Relaxed structures: Pm-3m KMgH3(110) on Pnma LaInO3(100)

2 cells of KMgH3(110) on 1 of LaInO3(100), with [1-10] along [001]; the film is strained by +3.5% and +1.8% in the plane and −0.6% along its normal. The learned potential PET-MAD placed the film on the substrate, for up to three pairs of terminations. DFT then relaxed up to 6 Å on each side of the interface, with the rest of the substrate held and the rest of the film rigid, and the same atoms of each slab alone.

The interface (42 H, 14 In, 14 K, 14 La, 14 Mg and 42 O atoms), relaxed in r2SCAN+rVV10:
140
Lattice="5.7234 0 0 0 8.2268 0 0 0 53.76" pbc="T T F"
O 3.78 0.142 7.189
O 3.778 3.973 7.187
O 0.653 2.057 7.781
La 3.011 6.172 7.848
In 5.638 0.11 8.13
In 5.637 4.004 8.129
O 5.314 6.168 8.222
La 2.931 2.059 8.253
O 1.694 4.598 9.195
O 1.693 7.744 9.196
O 4.659 0.428 9.982
O 4.656 3.676 9.978
O 2.215 2.056 10.715
La 0.122 6.171 10.675
In 2.838 0.021 11.014
In 2.838 4.093 11.015
O 3.464 6.17 11.184
La 5.637 2.055 11.39
O 1.121 4.61 12.215
O 1.121 7.731 12.215
O 3.982 0.496 12.827
O 3.982 3.617 12.827
O 0.654 2.057 13.736
La 2.772 6.17 13.688
In 0 0 14.006
In 0 4.113 14.006
La 2.951 2.057 14.324
O 5.069 6.17 14.276
O 1.741 4.61 15.185
O 1.741 7.731 15.185
O 4.603 0.496 15.797
O 4.603 3.617 15.797
O 2.208 2.057 16.706
La 0.089 6.17 16.658
In 2.862 0 16.976
In 2.862 4.113 16.976
O 3.516 6.17 17.247
La 5.634 2.057 17.294
O 1.121 4.61 18.155
O 1.121 7.731 18.155
O 3.982 0.496 18.767
O 3.982 3.617 18.767
La 2.772 6.17 19.628
O 0.654 2.057 19.676
In 0 0 19.947
In 0 4.113 19.947
O 5.069 6.17 20.217
La 2.951 2.057 20.265
O 1.741 4.61 21.126
O 1.741 7.731 21.126
O 4.598 0.496 21.713
O 4.598 3.617 21.713
La 0.089 6.17 22.627
O 2.232 2.057 22.703
In 2.872 4.127 22.895
In 2.872 8.213 22.895
La 5.625 2.057 23.225
O 3.509 6.17 23.194
O 1.153 4.598 24.102
O 1.153 7.741 24.102
O 4.046 0.502 24.633
O 4.047 3.612 24.632
O 0.573 2.057 25.647
La 2.784 6.17 25.585
In 0.027 4.153 25.9
In 0.027 8.187 25.9
La 2.882 2.057 25.993
O 5.098 6.17 26.037
O 1.918 4.332 26.974
O 1.918 8.008 26.974
H 4.582 0.39 27.381
H 4.582 3.723 27.381
H 2.973 2.057 28.564
Mg 3.011 4.2 28.625
K 0.249 6.17 28.619
Mg 3.011 8.14 28.625
K 0.254 2.056 28.707
H 3.24 6.17 28.702
H 4.476 0.034 30.028
H 1.612 4.141 30.023
H 4.476 4.08 30.028
H 1.612 8.2 30.023
H 0.207 2.057 31.429
K 3.054 2.057 31.406
Mg 0.18 4.121 31.425
H 0.178 6.17 31.428
K 3.06 6.17 31.436
Mg 0.18 8.219 31.425
H 4.48 0 32.82
H 1.619 4.119 32.813
H 4.48 4.113 32.82
H 1.619 8.222 32.813
Mg 3.048 0 34.211
K 0.186 2.057 34.211
H 3.048 2.057 34.211
Mg 3.048 4.114 34.211
K 0.186 6.17 34.211
H 3.048 6.17 34.211
H 1.617 0 35.607
H 4.479 0 35.607
H 1.617 4.114 35.607
H 4.479 4.114 35.607
Mg 0.186 0 37.003
H 0.186 2.057 37.003
K 3.048 2.057 37.003
Mg 0.186 4.114 37.003
H 0.186 6.17 37.003
K 3.048 6.17 37.003
H 1.617 0 38.399
H 4.479 0 38.399
H 1.617 4.114 38.399
H 4.479 4.114 38.399
Mg 3.048 0 39.795
K 0.186 2.057 39.795
H 3.048 2.057 39.795
Mg 3.048 4.114 39.795
K 0.186 6.17 39.795
H 3.048 6.17 39.795
H 1.617 0 41.191
H 4.479 0 41.191
H 1.617 4.114 41.191
H 4.479 4.114 41.191
H 0.19 2.057 42.591
K 3.016 2.052 42.555
Mg 0.17 4.11 42.605
H 0.19 6.17 42.591
K 3.016 6.165 42.555
Mg 0.17 8.224 42.605
H 4.407 4.112 43.833
H 4.407 8.225 43.833
H 1.506 -0.001 44.115
H 1.506 4.113 44.115
Mg 3.145 4.107 45.238
Mg 3.145 8.22 45.238
H 2.892 2.054 45.251
H 2.892 6.168 45.251
K 0.059 2.053 45.604
K 0.059 6.166 45.604
H 4.332 4.105 46.611
H 4.332 8.219 46.611

The strained slab of Pm-3m KMgH3(110) alone (42 H, 14 K and 14 Mg atoms), relaxed in r2SCAN+rVV10:
70
Lattice="5.7234 0 0 0 8.2268 0 0 0 33.6" pbc="T T F"
H 4.355 4.111 7.216
H 4.355 8.224 7.216
K 0.041 2.055 8.189
K 0.041 6.169 8.189
H 2.885 2.055 8.535
H 2.885 6.169 8.535
Mg 3.137 4.112 8.564
Mg 3.137 8.225 8.564
H 1.477 -0.001 9.646
H 1.477 4.113 9.646
H 4.387 0 9.98
H 4.387 4.113 9.98
Mg 0.161 0 11.191
H 0.176 2.057 11.194
K 3.009 2.056 11.248
Mg 0.161 4.113 11.191
H 0.176 6.17 11.194
K 3.009 6.169 11.248
H 1.629 0.001 12.563
H 4.492 0.001 12.642
H 1.629 4.114 12.563
H 4.492 4.114 12.642
Mg 3.048 0.001 13.997
K 0.186 2.058 13.997
H 3.048 2.058 13.997
Mg 3.048 4.114 13.997
K 0.186 6.171 13.997
H 3.048 6.171 13.997
H 1.617 0.001 15.393
H 4.479 0.001 15.393
H 1.617 4.114 15.393
H 4.479 4.114 15.393
Mg 0.186 0.001 16.789
H 0.186 2.058 16.789
K 3.048 2.058 16.789
Mg 0.186 4.114 16.789
H 0.186 6.171 16.789
K 3.048 6.171 16.789
H 1.617 0.001 18.185
H 4.479 0.001 18.185
H 1.617 4.114 18.185
H 4.479 4.114 18.185
Mg 3.048 0.001 19.581
K 0.186 2.058 19.581
H 3.048 2.058 19.581
Mg 3.048 4.114 19.581
K 0.186 6.171 19.581
H 3.048 6.171 19.581
H 1.617 0.001 20.978
H 4.479 0.001 20.978
H 1.617 4.114 20.978
H 4.479 4.114 20.978
K 3.016 2.053 22.342
K 3.016 6.166 22.342
H 0.19 2.058 22.378
Mg 0.17 4.111 22.392
H 0.19 6.171 22.378
Mg 0.17 8.225 22.392
H 4.407 4.112 23.619
H 4.407 8.226 23.619
H 1.506 0 23.901
H 1.506 4.113 23.901
H 2.892 2.055 25.038
Mg 3.145 4.108 25.025
H 2.892 6.168 25.038
Mg 3.145 8.221 25.025
K 0.059 2.054 25.39
K 0.059 6.167 25.39
H 4.332 4.106 26.397
H 4.332 8.219 26.397
